Relaxed crystal structures

Y3GaTe2 (I4/mmm), relaxed in r2SCAN:
{"group": "I4/mmm", "cell": {"a": 4.286, "c": 18.646}, "sites": [["Ga", "2a", 0, 0, 0], ["Y", "2b", 0, 0, 0.5], ["Y", "4e", 0, 0, 0.1512], ["Te", "4e", 0, 0, 0.3256]]}
